Relaxed structures from a DFT study of Si vacancy in Ru2Si (Pnma)

They can include metastable forms and reference structures, such as a clean host or a free molecule. Learned potentials proposed many of the starting structures, and made any amorphous part.

A periodic cell (Ru64Si31), relaxed in r2SCAN:
95
Lattice="0 -8.0107 7.3918 0 8.0107 7.3918 -10.5297 0 7.3918" pbc="T T T"
Si -1.028 0.915 2.958
Ru -1.77 -1.028 4.187
Ru -1.628 2.876 4.214
Si -4.229 -0.998 4.43
Ru -0.091 -3.005 5.255
Ru -5.315 1.004 5.277
Ru -0.055 0.956 5.279
Ru -0.114 5.006 5.252
Ru -2.697 0.951 5.85
Ru -2.725 -3.005 5.864
Si -1.563 -4.982 6.683
Si -6.805 -1.014 6.655
Si -1.563 -1.028 6.683
Si -1.634 2.975 6.699
Ru -4.365 3.036 6.852
Ru -4.355 -1.006 6.973
Ru -0.945 5.006 7.791
Ru -0.882 -6.977 7.899
Ru -6.113 -3.005 7.871
Ru -0.863 -3.005 7.912
Ru -6.141 0.957 7.926
Ru -0.882 0.968 7.899
Si -8.945 0.991 8.083
Si -3.717 1.043 8.117
Si -3.647 5.006 8.071
Si -3.686 -3.005 8.274
Ru -7.836 -1.023 8.944
Ru -7.816 3.002 8.948
Ru -2.564 3.022 8.968
Ru -2.563 6.99 8.968
Ru -2.519 -4.946 9.056
Ru -2.519 -1.064 9.056
Ru -10.456 -1.039 9.49
Ru -5.19 3.01 9.503
Ru -5.181 -4.933 9.601
Ru -5.181 -1.077 9.601
Si -6.5 -3.005 10.297
Si -1.028 1.086 10.35
Si -6.35 5.006 10.298
Si -1.084 5.006 10.332
Ru -1.377 -3.005 10.384
Si -6.299 1.002 10.399
Ru -3.5 -7.009 10.591
Ru -8.848 -3.005 10.597
Ru -8.785 1.002 10.583
Ru -3.5 1 10.591
Ru -3.534 5.006 10.613
Ru -7.081 -5.033 11.588
Ru -7.081 -0.976 11.588
Ru -1.629 -0.875 11.605
Ru -7.014 3.018 11.557
Ru -1.77 3.029 11.579
Ru -7.014 6.994 11.557
Si -9.503 -5.007 11.796
Si -4.052 -4.964 11.786
Si -9.503 -1.002 11.796
Si -4.052 -1.046 11.787
Si -9.465 3.006 11.801
Si -4.229 2.999 11.822
Ru -5.313 -3.005 12.424
Ru -5.315 0.997 12.669
Ru -0.055 1.045 12.671
Ru -5.353 5.006 12.657
Ru -2.711 -3.005 13.001
Ru -7.96 -7.039 13.207
Ru -7.961 -3.005 13.201
Ru -7.96 1.03 13.207
Ru -2.697 1.05 13.242
Ru -7.981 5.006 13.223
Si -6.804 3.016 14.046
Si -6.812 -5.048 14.055
Si -6.812 -0.961 14.055
Si -1.634 -0.974 14.091
Ru -4.365 -1.035 14.244
Ru -9.632 -5.003 14.286
Ru -9.632 -1.006 14.286
Ru -9.704 2.998 14.273
Ru -9.704 7.014 14.273
Ru -4.355 3.007 14.365
Ru -6.116 -3.005 15.177
Ru -6.141 1.044 15.318
Si -8.941 -3.005 15.507
Si -8.945 1.01 15.475
Si -3.717 0.958 15.509
Si -9.007 5.006 15.482
Ru -7.816 -1.001 16.34
Ru -7.836 3.025 16.335
Ru -10.467 -4.996 16.911
Ru -10.467 -1.014 16.911
Ru -5.19 -1.009 16.895
Ru -10.456 3.04 16.882
Si -6.299 0.999 17.791
Ru -8.81 -3.005 17.992
Ru -8.785 0.999 17.975
Si -9.465 -1.004 19.193

A periodic cell (Ru64Si31), relaxed in r2SCAN:
95
Lattice="0 -8.0107 7.3918 0 8.0107 7.3918 -10.5297 0 7.3918" pbc="T T T"
Si -1.063 0.944 2.973
Ru -1.732 2.997 4.096
Ru -1.756 -1.024 4.21
Si -4.195 -0.96 4.425
Ru -0.146 5.006 5.24
Ru -0.077 -3.004 5.304
Ru -5.332 1.013 5.259
Ru -0.075 1.022 5.255
Ru -2.693 0.972 5.814
Ru -2.679 -3.004 6.013
Si -1.609 3.007 6.641
Si -1.441 -4.95 6.67
Si -1.44 -1.058 6.67
Si -6.853 -1 6.656
Ru -4.421 -0.98 6.911
Ru -4.364 3.017 6.917
Ru -0.887 -7.015 7.863
Ru -6.236 -3.004 7.875
Ru -6.136 0.996 7.885
Ru -0.887 1.006 7.863
Ru -0.888 5.006 7.854
Si -8.922 0.97 8.104
Si -3.667 1.015 8.085
Si -3.882 -3.004 8.176
Si -3.683 5.006 8.187
Ru -2.51 -4.866 8.922
Ru -2.51 -1.143 8.922
Ru -7.809 3.02 8.938
Ru -7.82 -1.001 8.971
Ru -2.542 3.016 8.976
Ru -2.542 6.997 8.976
Ru -5.191 -4.981 9.529
Ru -10.449 -1.02 9.507
Ru -5.191 -1.028 9.529
Ru -5.181 3.007 9.533
Ru -0.984 -3.004 10.034
Si -6.335 -3.004 10.383
Si -6.325 1.005 10.374
Si -1.063 1.058 10.365
Si -6.332 5.006 10.366
Si -1.027 5.006 10.386
Ru -3.496 -6.959 10.54
Ru -3.496 0.951 10.54
Ru -3.481 -3.004 10.623
Ru -8.779 1.028 10.599
Ru -8.782 -3.004 10.652
Ru -3.493 5.006 10.693
Ru -1.732 -0.995 11.488
Ru -7.041 -5.013 11.582
Ru -7.041 -0.995 11.582
Ru -7.046 3.014 11.571
Ru -1.756 3.027 11.601
Ru -7.046 6.999 11.571
Si -9.494 -5.026 11.785
Si -4.2 -5 11.826
Si -9.494 -0.983 11.785
Si -4.2 -1.008 11.826
Si -9.52 3.04 11.795
Si -4.195 2.962 11.817
Ru -0.075 0.98 12.647
Ru -5.361 -3.004 12.668
Ru -5.332 0.989 12.651
Ru -5.341 5.006 12.667
Ru -7.965 -7.021 13.2
Ru -2.742 -3.004 13.221
Ru -7.965 1.013 13.2
Ru -2.693 1.03 13.205
Ru -8.008 5.006 13.203
Ru -7.987 -3.004 13.276
Si -1.609 -1.005 14.033
Si -6.853 3.002 14.048
Si -6.816 -5.009 14.062
Si -6.816 -1 14.062
Ru -9.586 -5.039 14.269
Ru -9.586 -0.97 14.269
Ru -4.364 -1.014 14.309
Ru -9.667 3.013 14.292
Ru -4.421 2.982 14.303
Ru -9.666 7 14.292
Ru -6.108 -3.004 15.283
Ru -6.136 1.006 15.277
Si -8.922 1.032 15.496
Si -3.667 0.987 15.476
Si -8.959 5.007 15.526
Si -9.238 -3.004 15.553
Ru -7.809 -1.017 16.329
Ru -7.82 3.003 16.362
Ru -10.41 -5.098 16.822
Ru -10.41 -0.91 16.822
Ru -5.181 -1.005 16.925
Ru -10.449 3.022 16.899
Si -6.325 0.997 17.766
Ru -8.819 -3.004 17.966
Ru -8.779 0.975 17.991
Si -9.52 -1.038 19.187

A periodic cell (Ru64Si31), relaxed in r2SCAN:
95
Lattice="0 -8.0107 7.3918 0 8.0107 7.3918 -10.5297 0 7.3918" pbc="T T T"
Si -1.007 0.948 2.998
Ru -1.734 2.955 4.138
Ru -1.738 -1.039 4.188
Si -4.185 -0.995 4.426
Ru -0.073 -3.058 5.241
Ru -5.321 0.992 5.265
Ru -0.07 1.013 5.271
Ru -0.116 4.996 5.284
Ru -2.712 -3.023 5.83
Ru -2.7 0.979 5.824
Si -1.365 -5.011 6.606
Si -6.833 -0.993 6.685
Si -1.567 -0.985 6.654
Si -1.591 3.005 6.657
Ru -4.362 -1.005 6.933
Ru -4.301 3.001 6.91
Ru -0.873 -2.985 7.803
Ru -0.973 -7.026 7.907
Ru -6.173 -3.007 7.877
Ru -6.08 0.984 7.899
Ru -0.884 1.008 7.879
Ru -0.866 5.002 7.854
Si -3.727 -3.004 8.122
Si -9.088 1.049 8.077
Si -3.653 0.993 8.118
Si -3.703 5.01 8.143
Ru -7.842 2.981 8.788
Ru -2.478 -4.873 8.996
Ru -2.498 -1.106 9.024
Ru -7.833 -0.971 8.958
Ru -2.539 3.017 8.975
Ru -2.565 6.981 8.969
Ru -5.165 -5.012 9.51
Ru -10.454 -1.032 9.503
Ru -5.19 -1.024 9.538
Ru -5.205 3.008 9.519
Ru -1.125 -2.999 10.251
Si -1.072 4.988 10.341
Si -6.305 -3.016 10.375
Si -6.349 0.967 10.369
Si -1.019 1.059 10.38
Si -6.355 5.05 10.383
Ru -3.457 -7.01 10.564
Ru -8.741 -3.004 10.602
Ru -3.574 -3 10.649
Ru -8.791 1.006 10.576
Ru -3.493 0.99 10.565
Ru -3.524 5.007 10.608
Ru -7.066 3.014 11.492
Ru -7.01 -5.014 11.552
Ru -7.036 -1.044 11.623
Ru -1.726 -0.93 11.572
Ru -1.781 3.01 11.575
Ru -7.072 7.051 11.625
Si -4.22 -5.039 11.809
Si -9.488 -1.001 11.789
Si -4.217 -0.969 11.835
Si -9.534 3.024 11.766
Si -4.213 2.997 11.806
Si -9.431 -5.011 11.891
Ru -5.349 1.026 12.644
Ru -5.342 -3.021 12.689
Ru -0.079 1.061 12.716
Ru -5.355 5.006 12.652
Ru -2.733 -2.999 13.238
Ru -7.976 1.018 13.188
Ru -2.72 1.036 13.231
Ru -7.996 5.007 13.209
Ru -7.977 -6.922 13.276
Ru -7.983 -3.095 13.268
Si -6.663 -5.007 14.008
Si -6.82 3.012 13.995
Si -6.87 -1.007 14.08
Si -1.619 -1.014 14.058
Ru -9.622 -1.015 14.259
Ru -4.399 -1.001 14.307
Ru -9.656 3.005 14.301
Ru -4.383 3.003 14.313
Ru -9.672 7.029 14.283
Ru -6.124 -2.985 15.309
Ru -6.162 1.009 15.257
Si -9.023 -3.05 15.506
Si -8.934 0.997 15.488
Si -3.706 1.001 15.508
Si -8.935 5.02 15.504
Ru -7.808 2.995 16.335
Ru -7.826 -0.996 16.36
Ru -10.415 -5.068 16.821
Ru -5.202 -0.978 16.934
Ru -10.427 -0.924 16.868
Ru -10.426 3.025 16.92
Si -6.331 1.006 17.755
Ru -8.815 -3.009 17.972
Ru -8.791 1.004 18.027
Si -9.53 -1.023 19.184

A periodic cell (Ru64Si31), relaxed in r2SCAN:
95
Lattice="0 -8.0107 7.3918 0 8.0107 7.3918 -10.5297 0 7.3918" pbc="T T T"
Si -1.02 0.954 2.967
Ru -1.748 -1.011 4.153
Ru -1.74 2.967 4.193
Si -4.189 -1.004 4.435
Ru -0.089 -3.004 5.17
Ru -5.325 0.956 5.256
Ru -0.065 0.996 5.259
Ru -0.131 5.007 5.335
Ru -2.712 -3.004 5.837
Ru -2.69 1.007 5.83
Si -1.567 -5.019 6.656
Si -6.793 -1.009 6.659
Si -1.567 -0.989 6.656
Si -1.443 3.078 6.69
Ru -4.333 -1.005 6.948
Ru -4.455 2.988 6.899
Ru -0.837 -3.004 7.804
Ru -0.887 -7.035 7.881
Ru -6.132 -3.004 7.902
Ru -6.139 0.994 7.878
Ru -0.886 1.027 7.881
Si -8.929 1.007 8.096
Si -3.674 1.019 8.093
Si -3.715 -3.004 8.183
Si -3.911 5.007 8.193
Ru -7.802 -1.009 8.947
Ru -2.552 3.116 8.89
Ru -2.552 6.897 8.891
Ru -2.479 -4.89 9.044
Ru -2.478 -1.118 9.044
Ru -7.822 2.982 8.964
Ru -5.165 -5.012 9.541
Ru -10.439 -1.092 9.451
Ru -5.165 -0.997 9.541
Ru -5.21 3.018 9.534
Si -1.127 5.007 10.23
Ru -1.109 -3.004 10.268
Si -6.275 -3.004 10.398
Si -6.337 1.005 10.37
Si -1.02 1.049 10.359
Si -6.348 5.007 10.406
Ru -3.462 -7.054 10.515
Ru -3.462 1.046 10.515
Ru -8.702 -3.004 10.586
Ru -8.796 0.968 10.592
Ru -3.528 5.007 10.634
Ru -3.553 -3.004 10.722
Ru -1.748 3.014 11.545
Ru -7.006 -5.015 11.581
Ru -7.006 -0.993 11.581
Ru -1.741 -0.965 11.585
Ru -7.078 3.006 11.579
Ru -7.078 7.008 11.578
Si -4.197 -5.072 11.831
Si -9.482 -4.989 11.78
Si -9.482 -1.019 11.78
Si -4.198 -0.936 11.831
Si -9.537 3.015 11.772
Si -4.188 3.006 11.827
Ru -5.325 1.047 12.647
Ru -5.338 -3.004 12.707
Ru -0.065 1.007 12.651
Ru -5.357 5.007 12.679
Ru -7.959 -7.009 13.194
Ru -7.995 -3.004 13.195
Ru -7.959 1 13.194
Ru -2.69 0.996 13.222
Ru -7.997 5.007 13.261
Ru -2.707 -3.004 13.451
Si -6.877 -5.013 14.059
Si -1.443 -1.076 14.082
Si -6.877 -0.996 14.059
Si -6.793 3.011 14.051
Ru -9.633 -5.008 14.264
Ru -9.633 -1 14.264
Ru -4.455 -0.985 14.29
Ru -9.585 2.982 14.266
Ru -4.333 3.007 14.34
Ru -9.585 7.031 14.267
Ru -6.263 -3.004 15.302
Ru -6.139 1.008 15.269
Si -8.943 -3.004 15.525
Si -8.929 0.996 15.488
Si -3.674 0.983 15.485
Si -9.104 5.007 15.542
Ru -7.802 3.011 16.339
Ru -7.822 -0.979 16.355
Ru -10.439 3.095 16.842
Ru -10.422 -5.082 16.866
Ru -5.21 -1.016 16.926
Ru -10.422 -0.927 16.866
Si -6.338 0.997 17.762
Ru -8.827 -3.004 18.026
Ru -8.796 1.035 17.984
Si -9.537 -1.012 19.164

A periodic cell (Ru64Si31), relaxed in r2SCAN:
95
Lattice="0 -8.0107 7.3918 0 8.0107 7.3918 -10.5297 0 7.3918" pbc="T T T"
Si -1.038 0.983 2.97
Ru -1.747 -1.007 4.174
Ru -1.792 2.974 4.196
Si -4.196 -0.998 4.434
Ru -0.078 -3.008 5.239
Ru -5.337 0.972 5.272
Ru -0.087 1.014 5.272
Ru -0.088 4.991 5.3
Ru -2.703 -2.998 5.813
Ru -2.708 0.971 5.834
Si -1.577 -5 6.661
Si -6.793 -1.008 6.67
Si -1.584 -1.009 6.686
Si -1.606 3.011 6.669
Ru -4.363 3.043 6.883
Ru -4.346 -0.997 6.968
Ru -0.894 5.003 7.85
Ru -0.894 -6.991 7.876
Ru -6.112 -3.014 7.89
Ru -0.86 -2.991 7.872
Ru -6.123 1.01 7.882
Ru -0.888 1.003 7.884
Si -3.663 -3.009 8.098
Si -8.955 0.981 8.094
Si -3.679 1.032 8.098
Si -3.677 5.022 8.105
Ru -7.81 -0.995 8.948
Ru -7.834 2.986 8.949
Ru -2.54 7 8.949
Ru -2.512 -4.917 9.015
Ru -2.559 3.021 8.962
Ru -2.488 -1.051 9.051
Ru -5.191 -5.025 9.507
Ru -10.448 -1.018 9.504
Ru -5.2 3.007 9.508
Ru -5.184 -0.992 9.562
Si -6.339 -3.004 10.369
Ru -1.177 -2.903 10.389
Si -1.132 0.943 10.399
Si -6.346 1.008 10.369
Si -6.329 5.006 10.362
Si -1.058 4.994 10.353
Ru -3.493 -7.007 10.579
Ru -8.774 -3.002 10.597
Ru -3.646 -3.013 10.594
Ru -8.806 1.007 10.598
Ru -3.536 1.008 10.567
Ru -3.51 5.011 10.601
Ru -7.009 -5.015 11.572
Ru -7.057 -0.995 11.568
Ru -7.035 3.018 11.565
Ru -1.768 2.987 11.572
Ru -7.003 6.997 11.568
Si -9.475 -5.005 11.794
Si -4.28 -5.042 11.806
Si -9.499 -0.993 11.813
Si -9.493 3.014 11.799
Si -4.232 3.009 11.802
Si -4.041 -0.982 11.859
Ru -5.342 0.997 12.642
Ru -0.08 0.975 12.626
Ru -5.359 -2.98 12.658
Ru -5.334 5.008 12.66
Ru -2.714 -2.931 13.138
Ru -7.958 -7.026 13.209
Ru -7.982 -3.006 13.22
Ru -7.977 1.01 13.207
Ru -2.706 0.957 13.168
Ru -7.962 5.011 13.235
Si -6.832 -1.002 14.046
Si -1.576 -0.991 14.002
Si -6.795 3.002 14.05
Si -6.826 -5.003 14.059
Ru -9.658 -5.04 14.258
Ru -9.647 -0.994 14.302
Ru -4.392 -1.001 14.298
Ru -9.666 3.021 14.289
Ru -4.331 2.976 14.3
Ru -9.687 7.006 14.272
Ru -6.148 -3.006 15.285
Ru -6.139 1.001 15.266
Si -8.952 -3.019 15.51
Si -8.947 1.017 15.495
Si -3.672 0.985 15.5
Si -8.965 5.022 15.508
Ru -7.809 -0.986 16.344
Ru -7.824 3.009 16.341
Ru -10.47 -4.987 16.91
Ru -5.18 -1.003 16.913
Ru -10.424 -0.925 16.922
Ru -10.467 2.985 16.911
Si -6.314 0.992 17.757
Ru -8.805 -3.007 17.998
Ru -8.754 1.014 17.996
Si -9.422 -1.023 19.21

A periodic cell (Ru64Si31), relaxed in r2SCAN:
95
Lattice="0 -8.0107 7.3918 0 8.0107 7.3918 -10.5297 0 7.3918" pbc="T T T"
Si -1.048 0.973 2.959
Ru -1.717 3.013 4.147
Ru -1.754 -1.002 4.191
Si -4.213 -0.99 4.416
Ru -0.078 -3.022 5.192
Ru -5.337 0.989 5.271
Ru -0.081 1.029 5.255
Ru -0.104 5.017 5.283
Ru -2.7 -2.996 5.825
Ru -2.699 0.994 5.835
Si -1.55 -4.996 6.662
Si -6.809 -1.004 6.66
Si -1.556 -0.98 6.694
Si -1.579 2.968 6.687
Ru -4.348 -0.991 6.934
Ru -4.391 3.005 6.921
Ru -0.843 -3.018 7.801
Ru -0.881 -7.012 7.864
Ru -6.136 -3.003 7.889
Ru -6.141 0.995 7.883
Ru -0.869 1.003 7.92
Ru -0.864 5.001 7.856
Si -3.681 -2.989 8.132
Si -8.936 0.986 8.092
Si -3.683 1.019 8.117
Si -3.743 5.015 8.148
Ru -7.816 2.986 8.942
Ru -2.491 -4.904 9.023
Ru -2.471 -1.065 9.046
Ru -7.806 -0.996 8.957
Ru -2.557 3.032 8.974
Ru -2.562 6.996 8.966
Ru -5.177 -5.003 9.535
Ru -10.44 -1.016 9.513
Ru -5.147 -1.009 9.524
Ru -5.194 3.008 9.534
Ru -1.058 -2.938 10.237
Si -1.07 0.982 10.335
Si -1.096 5.014 10.33
Si -6.3 -3.007 10.384
Si -6.314 1 10.371
Si -6.313 5.007 10.39
Ru -3.495 -6.999 10.582
Ru -8.737 -2.994 10.591
Ru -3.553 -2.994 10.644
Ru -8.777 0.996 10.604
Ru -3.517 1.002 10.584
Ru -3.534 5.014 10.617
Ru -7.04 -5.028 11.561
Ru -6.99 -0.996 11.572
Ru -1.774 -0.973 11.571
Ru -7.053 3.012 11.565
Ru -1.755 2.997 11.562
Ru -7.055 7.002 11.578
Si -9.487 -5.014 11.777
Si -4.199 -5.026 11.839
Si -9.447 -0.995 11.841
Si -4.218 -0.98 11.845
Si -9.522 3.025 11.782
Si -4.201 3.01 11.833
Ru -0.073 0.963 12.605
Ru -5.354 -3.027 12.68
Ru -5.338 1.035 12.667
Ru -5.345 5.01 12.673
Ru -7.972 -7.023 13.196
Ru -7.983 -3.015 13.201
Ru -7.968 1.013 13.199
Ru -2.704 1.034 13.232
Ru -7.98 5.007 13.223
Ru -2.732 -3.032 13.26
Si -6.836 -5.018 14.044
Si -6.808 3.014 14.042
Si -6.867 -1.001 14.073
Si -1.604 -1.008 14.068
Ru -9.637 -1.01 14.248
Ru -9.627 -5.026 14.251
Ru -4.404 -1.001 14.299
Ru -9.653 3.012 14.288
Ru -4.354 3.01 14.341
Ru -9.656 7.008 14.286
Ru -6.187 -3.008 15.284
Ru -6.155 1.01 15.271
Si -8.951 -3.005 15.504
Si -8.95 0.997 15.462
Si -3.692 0.996 15.516
Si -8.943 5.013 15.509
Ru -7.815 3.003 16.334
Ru -7.877 -0.988 16.374
Ru -10.413 -5.064 16.853
Ru -5.234 -0.999 16.907
Ru -10.448 3.028 16.898
Si -6.311 0.998 17.77
Ru -8.798 -3.012 17.989
Ru -8.792 0.991 17.957
Si -9.538 -1.038 19.133

A periodic cell (Ru64Si31), relaxed in r2SCAN:
95
Lattice="0 -8.0107 7.3918 0 8.0107 7.3918 -10.5297 0 7.3918" pbc="T T T"
Si -1.033 0.946 2.974
Ru -1.757 -1.023 4.183
Ru -1.763 2.935 4.191
Si -4.205 -0.994 4.42
Ru -0.078 -3.005 5.207
Ru -5.334 0.977 5.264
Ru -0.069 1.01 5.262
Ru -2.713 -3.004 5.838
Ru -2.699 0.966 5.846
Si -6.827 -1.007 6.649
Si -1.549 -4.99 6.663
Si -1.549 -1.019 6.663
Si -1.599 3.01 6.687
Ru -4.368 -1.003 6.931
Ru -4.359 3.003 6.914
Ru -0.891 -7.002 7.88
Ru -6.17 -3.004 7.873
Ru -0.826 -3.004 7.857
Ru -6.144 0.996 7.872
Ru -0.891 0.994 7.88
Ru -0.891 5.006 7.884
Si -3.731 -3.004 8.127
Si -8.947 0.975 8.085
Si -3.694 0.997 8.128
Si -3.677 5.006 8.126
Ru -7.819 -0.999 8.946
Ru -7.817 2.979 8.945
Ru -2.484 -4.89 9.026
Ru -2.484 -1.119 9.025
Ru -2.55 3.003 8.976
Ru -2.55 7.01 8.976
Ru -5.174 -5.002 9.519
Ru -10.434 -1.007 9.517
Ru -5.174 -1.007 9.519
Ru -5.188 2.991 9.524
Ru -1.094 -3.004 10.319
Si -1.098 5.006 10.289
Si -6.31 -3.004 10.376
Si -6.326 1.002 10.363
Si -1.034 1.056 10.366
Si -6.364 5.006 10.351
Ru -3.482 -6.987 10.583
Ru -8.743 -3.004 10.578
Ru -8.783 1.014 10.611
Ru -3.482 0.978 10.583
Ru -3.538 5.006 10.62
Ru -3.571 -3.004 10.655
Ru -7.003 -5.013 11.569
Ru -7.003 -0.996 11.569
Ru -1.762 -0.933 11.582
Ru -7.036 3.016 11.559
Ru -1.757 3.025 11.575
Ru -7.037 6.997 11.559
Si -9.457 -5.006 11.807
Si -4.257 -5.034 11.823
Si -9.457 -1.003 11.806
Si -4.257 -0.975 11.823
Si -4.206 2.996 11.812
Si -9.492 3.078 11.848
Ru -5.323 -3.004 12.692
Ru -5.334 1.024 12.656
Ru -0.069 0.992 12.654
Ru -5.378 5.006 12.66
Ru -7.966 -7.012 13.191
Ru -7.969 -3.004 13.206
Ru -2.674 -3.004 13.191
Ru -7.966 1.003 13.191
Ru -2.699 1.036 13.238
Ru -8.029 5.006 13.179
Si -6.827 3.009 14.041
Si -6.821 -5.004 14.054
Si -6.821 -1.005 14.054
Si -1.598 -1.008 14.078
Ru -9.635 -5.019 14.275
Ru -9.635 -0.99 14.275
Ru -4.359 -1.001 14.306
Ru -9.672 2.982 14.284
Ru -4.368 3.005 14.322
Ru -9.672 7.031 14.284
Ru -6.139 -3.004 15.287
Ru -6.144 1.006 15.264
Si -8.914 -3.004 15.497
Si -8.947 1.027 15.476
Si -3.694 1.005 15.519
Si -8.97 5.006 15.463
Ru -7.817 -0.977 16.337
Ru -7.819 3.001 16.338
Ru -10.422 -5.071 16.908
Ru -5.188 -0.989 16.916
Ru -10.422 -0.938 16.908
Ru -10.434 3.009 16.909
Si -6.326 1 17.755
Ru -8.85 -3.004 17.996
Ru -8.783 0.988 18.003
Si -9.493 -1.076 19.24

A periodic cell (Ru64Si31), relaxed in r2SCAN:
95
Lattice="0 -8.0107 7.3918 0 8.0107 7.3918 -10.5297 0 7.3918" pbc="T T T"
Si -1.072 0.992 2.972
Ru -1.691 3.106 4.093
Ru -1.754 -1.001 4.181
Si -4.214 -0.998 4.417
Ru -0.127 5.007 5.248
Ru -0.092 -3.004 5.307
Ru -5.334 1.009 5.26
Ru -0.074 1.015 5.257
Ru -2.72 -3.004 5.833
Ru -2.69 1.043 5.797
Si -1.578 -5.006 6.656
Si -6.836 -1.006 6.666
Si -1.578 -1.002 6.656
Si -1.573 3.005 6.659
Ru -4.373 -0.989 6.905
Ru -4.387 3.018 6.903
Ru -0.871 -6.997 7.887
Ru -6.125 -3.004 7.873
Ru -6.138 0.992 7.88
Ru -0.872 0.988 7.887
Ru -0.854 5.006 7.851
Ru -0.933 -3.004 7.951
Si -3.665 -3.004 8.139
Si -8.954 0.994 8.111
Si -3.681 1.021 8.093
Si -3.709 5.006 8.143
Ru -2.547 -5.014 8.954
Ru -7.816 -1.003 8.964
Ru -2.546 -0.994 8.955
Ru -7.835 3.001 8.956
Ru -2.551 3.016 8.956
Ru -2.551 6.997 8.956
Ru -5.175 -5 9.523
Ru -10.449 -1.002 9.516
Ru -5.175 -1.008 9.523
Ru -5.194 2.996 9.519
Si -6.333 -3.004 10.353
Si -6.324 0.994 10.365
Si -1.072 1.01 10.364
Si -6.316 5.006 10.363
Si -1.039 5.006 10.374
Ru -3.507 -7.008 10.589
Ru -8.791 -3.004 10.625
Ru -3.435 -3.004 10.623
Ru -8.785 1.008 10.605
Ru -3.506 1 10.589
Ru -3.507 5.006 10.614
Ru -1.691 -1.104 11.485
Ru -7.02 -5.005 11.572
Ru -7.02 -1.004 11.572
Ru -7.026 3 11.573
Ru -1.754 3.003 11.573
Ru -7.026 7.013 11.573
Si -9.478 -5.004 11.82
Si -4.185 -5.01 11.814
Si -9.478 -1.004 11.82
Si -4.185 -0.999 11.814
Si -9.5 3.032 11.789
Si -4.214 3 11.808
Ru -5.325 -3.004 12.625
Ru -0.074 0.987 12.649
Ru -5.334 0.993 12.652
Ru -5.346 5.006 12.656
Ru -7.968 -7.005 13.212
Ru -7.981 -3.004 13.242
Ru -2.715 -3.004 13.215
Ru -7.968 0.997 13.212
Ru -2.69 0.959 13.189
Ru -7.984 5.006 13.219
Si -6.838 -5.01 14.066
Si -6.837 -0.998 14.066
Si -1.573 -1.003 14.051
Si -6.836 3.008 14.058
Ru -9.662 -5.015 14.292
Ru -9.663 -0.994 14.291
Ru -4.387 -1.016 14.295
Ru -9.643 3.003 14.29
Ru -4.373 2.991 14.297
Ru -9.643 7.01 14.29
Ru -6.148 -3.004 15.274
Ru -6.138 1.01 15.272
Si -8.954 1.008 15.503
Si -3.681 0.981 15.485
Si -8.943 5.006 15.523
Si -9.036 -3.004 15.553
Ru -7.835 -0.999 16.348
Ru -7.816 3.005 16.356
Ru -10.488 -4.987 16.929
Ru -10.488 -1.022 16.928
Ru -5.194 -0.994 16.911
Ru -10.45 3.004 16.908
Si -6.324 1.008 17.757
Ru -8.754 -3.004 18
Ru -8.785 0.995 17.997
Si -9.5 -1.03 19.181

A periodic cell (Ru64Si31), relaxed in r2SCAN:
95
Lattice="0 -8.0107 7.3918 0 8.0107 7.3918 -10.5297 0 7.3918" pbc="T T T"
Si -1.043 0.949 2.969
Ru -1.757 -1.014 4.167
Ru -1.747 2.943 4.189
Si -4.206 -0.992 4.416
Ru -0.067 -2.998 5.206
Ru -5.339 1.001 5.259
Ru -0.073 0.996 5.261
Ru -0.113 4.992 5.29
Ru -2.701 -2.967 5.887
Ru -2.709 0.935 5.883
Si -1.485 -1.009 6.622
Si -1.57 -4.991 6.681
Si -6.84 -1.006 6.651
Si -1.63 3.003 6.683
Ru -4.442 -1.005 6.902
Ru -4.367 2.991 6.919
Ru -0.875 5.012 7.848
Ru -0.886 -7.013 7.878
Ru -6.17 -3.015 7.881
Ru -0.806 -2.982 7.854
Ru -6.163 1.007 7.874
Ru -0.878 0.994 7.888
Si -8.945 0.99 8.095
Si -3.72 -2.92 8.171
Si -3.723 0.954 8.153
Si -3.726 5.003 8.159
Ru -7.818 2.985 8.941
Ru -2.545 6.994 8.949
Ru -2.489 -4.87 9.028
Ru -7.781 -0.998 8.958
Ru -2.552 3.002 8.977
Ru -5.182 -5.018 9.521
Ru -10.43 -1.021 9.499
Ru -5.12 -1.014 9.472
Ru -5.189 3.014 9.521
Ru -1.166 -2.986 10.263
Si -1.072 5.009 10.331
Si -6.297 -3.001 10.375
Si -6.284 0.997 10.368
Si -1.056 1.044 10.381
Si -6.345 5.013 10.376
Ru -3.487 -6.997 10.585
Ru -8.732 -3.008 10.581
Ru -3.577 -3.005 10.63
Ru -8.756 0.993 10.6
Ru -3.5 1.015 10.591
Ru -3.51 5.002 10.627
Ru -7.017 -5.012 11.557
Ru -6.984 -0.993 11.566
Ru -1.758 -0.96 11.579
Ru -7.035 3.003 11.553
Ru -1.75 3.028 11.596
Ru -7.065 6.998 11.586
Si -9.466 -5.01 11.806
Si -4.228 -5.013 11.819
Si -9.447 -1.002 11.784
Si -4.23 -0.973 11.8
Si -9.492 3.01 11.804
Si -4.191 2.983 11.819
Ru -5.348 -3.004 12.679
Ru -5.33 1.022 12.669
Ru -0.079 0.993 12.661
Ru -5.341 4.985 12.655
Ru -7.978 -6.993 13.201
Ru -7.977 -3.009 13.196
Ru -7.969 1.018 13.195
Ru -2.715 1.049 13.248
Ru -7.988 4.979 13.213
Ru -2.743 -3.007 13.251
Si -6.819 -5 14.038
Si -1.57 -0.995 14.005
Si -6.792 3 14.033
Si -6.854 -1.001 14.064
Ru -9.655 -5.002 14.275
Ru -9.591 -0.996 14.261
Ru -4.387 -1.006 14.298
Ru -9.691 2.986 14.298
Ru -4.343 3.025 14.349
Ru -9.633 7.003 14.289
Ru -6.173 -2.999 15.286
Ru -6.154 0.997 15.272
Si -8.895 -3.007 15.497
Si -8.922 1.004 15.484
Si -3.709 0.992 15.529
Si -8.944 4.999 15.5
Ru -7.819 2.987 16.334
Ru -7.848 -0.987 16.37
Ru -10.491 -0.94 16.837
Ru -10.428 -5.096 16.894
Ru -5.199 -1.002 16.922
Ru -10.446 3.023 16.908
Si -6.337 0.988 17.764
Ru -8.814 -3.021 17.99
Ru -8.8 0.998 17.997
Si -9.543 -1.035 19.157
